Relaxed surfaces of Sr3AsN (Pnma)

Miller indices refer to the conventional cell with roughly a = 7.2 Å, b = 10.2 Å, c = 7.1 Å. A slab's termination, or an adsorbate's site, needn't be the most stable one. Unless it was free, the lattice is the bulk crystal's, which may come from another functional.

A (100) slab (8 As, 8 N and 24 Sr atoms), relaxed in r2SCAN:
40
Lattice="7.1511 0 0 0 10.1778 0 0 0 29.3087" pbc="T T F"
Sr 4.913 5.172 8.028
Sr 4.913 10.095 8.028
Sr 0.476 7.633 9.037
Sr 7.071 2.544 9.303
N 6.938 5.173 9.251
N 6.938 10.094 9.251
As 3.81 2.544 9.355
As 3.675 7.633 9.536
Sr 2.091 0.229 10.691
Sr 2.091 4.86 10.691
Sr 5.677 5.385 11.409
Sr 5.677 9.882 11.409
As 0.118 2.544 12.547
Sr 3.972 2.544 12.836
N 3.536 5.107 12.837
Sr 3.144 7.633 12.776
N 3.536 10.16 12.837
As 7.12 7.633 13.143
Sr 1.485 0.323 14.337
Sr 1.485 4.766 14.337
Sr 5.06 5.412 14.971
Sr 5.06 9.855 14.971
As 3.545 2.544 16.166
N 7.111 0.018 16.472
Sr 6.719 2.544 16.533
N 7.111 5.071 16.472
Sr 0.397 7.633 16.473
As 3.694 7.633 16.762
Sr 2.101 0.296 17.9
Sr 2.101 4.793 17.9
Sr 5.666 5.318 18.618
Sr 5.666 9.949 18.618
As 0.1 2.544 19.773
As 0.234 7.633 19.954
Sr 3.495 7.633 20.005
N 3.363 0.084 20.058
N 3.363 5.005 20.058
Sr 4.051 2.544 20.272
Sr 1.338 0.083 21.281
Sr 1.338 5.006 21.281

A (001) slab (8 As, 8 N and 24 Sr atoms), relaxed in r2SCAN with the first 16 atoms held:
40
Lattice="7.244 0 0 0 10.1778 0 0 0 29.1259" pbc="T T F"
Sr 7.119 2.544 12.309
As 3.353 7.633 12.72
N 0 0 12.775
As 3.891 2.544 12.831
N 0 5.089 12.775
Sr 0.125 7.633 13.242
Sr 2.101 0.352 14.275
Sr 2.101 4.737 14.275
Sr 5.723 0.352 14.851
Sr 5.723 4.737 14.851
Sr 3.747 7.633 15.884
As 0.269 2.544 16.295
N 3.622 0 16.351
N 3.622 5.089 16.351
As 6.975 7.633 16.406
Sr 3.497 2.544 16.817
Sr 5.861 0.073 7.988
Sr 5.861 5.016 7.988
Sr 3.437 7.633 8.969
As 0.01 2.544 9.246
N 3.843 5.112 9.239
N 3.843 10.154 9.239
As 6.975 7.633 9.338
Sr 3.415 2.544 9.398
Sr 1.478 5.308 10.637
Sr 1.478 9.958 10.637
Sr 5.103 5.366 11.378
Sr 5.103 9.901 11.378
Sr 1.481 5.366 17.748
Sr 1.481 9.901 17.748
Sr 5.1 5.308 18.489
Sr 5.1 9.958 18.489
Sr 7.037 2.544 19.728
As 3.353 7.633 19.788
As 3.632 2.544 19.88
N 0.221 5.112 19.886
N 0.221 10.154 19.886
Sr 7.059 7.633 20.157
Sr 2.239 0.073 21.138
Sr 2.239 5.016 21.138

A (121) slab (12 As, 12 N and 36 Sr atoms), relaxed in r2SCAN with the first 20 atoms held:
60
Lattice="10.1791 0 0 -0.1314 14.3939 0 0 0 25.8498" pbc="T T F"
Sr 7.185 10.622 11.298
Sr 2.202 0.247 11.375
Sr 7.428 3.301 11.422
Sr 2.953 7.446 11.373
Sr 0.029 5.438 12.387
As 4.925 1.904 12.819
As 10.093 1.96 12.763
N 2.578 5.397 12.925
N 7.667 5.397 12.925
N 2.512 12.594 12.925
N 7.601 12.594 12.925
Sr 5.053 13.132 12.885
As 0.23 8.89 13.03
Sr -0.029 12.057 12.965
As 5.242 8.834 13.086
Sr 5.126 5.357 13.462
Sr 7.906 7.493 14.427
Sr 2.202 3.348 14.477
Sr 2.953 10.547 14.474
Sr 8.149 0.172 14.551
Sr 7.456 4.189 8.027
Sr 2.389 6.614 8.04
Sr 7.775 11.365 8.036
Sr 2.375 13.742 8.049
Sr 5.077 8.961 8.759
N 2.555 1.396 9.23
Sr 0.082 2.226 9.181
Sr 5.158 1.421 9.281
N 7.647 2.139 9.255
As 10.041 5.445 9.302
N 2.573 8.669 9.273
N 7.569 9.331 9.254
As 5.011 5.552 9.381
As 5.148 12.554 9.415
Sr -0.025 8.958 9.543
As 0.043 12.416 9.615
Sr 7.36 6.997 10.84
Sr 2.69 10.995 10.801
Sr 7.916 14.195 10.823
Sr 2.916 3.771 10.912
Sr 2.24 7.024 14.938
Sr 7.974 3.797 15.01
Sr 7.287 10.994 15.027
Sr 2.334 14.194 15.048
As 4.98 12.773 16.234
Sr 5.18 1.836 16.307
As 10.055 12.635 16.435
As 0.144 5.243 16.469
As 5.294 5.349 16.548
N 7.765 1.463 16.595
N 2.582 2.125 16.577
N 7.688 8.655 16.595
Sr -0.003 9.373 16.568
N 2.6 9.399 16.62
Sr 5.073 8.569 16.669
Sr 0.078 1.834 17.091
Sr 2.766 4.18 17.809
Sr 7.878 6.606 17.823
Sr 2.649 11.446 17.801
Sr 7.428 13.823 17.814

A (010) slab (8 As, 8 N and 24 Sr atoms), relaxed in r2SCAN with the first 20 atoms held:
40
Lattice="7.1511 0 0 0 7.244 0 0 0 33.5626" pbc="T T F"
Sr 5.075 2.101 12.789
Sr 5.651 5.723 12.789
N 3.576 0 13.14
N 0 3.622 13.14
Sr 1.5 1.521 13.492
Sr 2.076 5.143 13.492
Sr 4.042 0.125 15.685
As 3.52 3.353 15.685
Sr 6.685 3.747 15.685
As 0.056 6.975 15.685
Sr 1.5 1.521 17.878
Sr 2.076 5.143 17.878
N 3.576 0 18.229
N 0 3.622 18.229
Sr 5.075 2.101 18.581
Sr 5.651 5.723 18.581
As 7.096 0.269 20.774
Sr 0.467 3.497 20.774
As 3.631 3.891 20.774
Sr 3.109 7.119 20.774
Sr 1.537 1.55 7.662
Sr 2.039 5.172 7.662
N 3.488 0.022 8.148
N 0.088 3.644 8.148
Sr 5.169 1.97 8.377
Sr 5.558 5.592 8.377
As 7.06 0.242 10.488
As 3.667 3.864 10.488
Sr 0.488 3.502 10.597
Sr 3.088 7.124 10.597
Sr 5.242 1.952 23.089
Sr 5.485 5.574 23.089
N 3.567 0.027 23.385
N 0.009 3.649 23.385
Sr 1.663 1.71 23.644
Sr 1.912 5.332 23.644
As 3.687 3.536 25.451
As 7.039 7.158 25.451
Sr 3.933 0.105 25.895
Sr 6.794 3.727 25.895
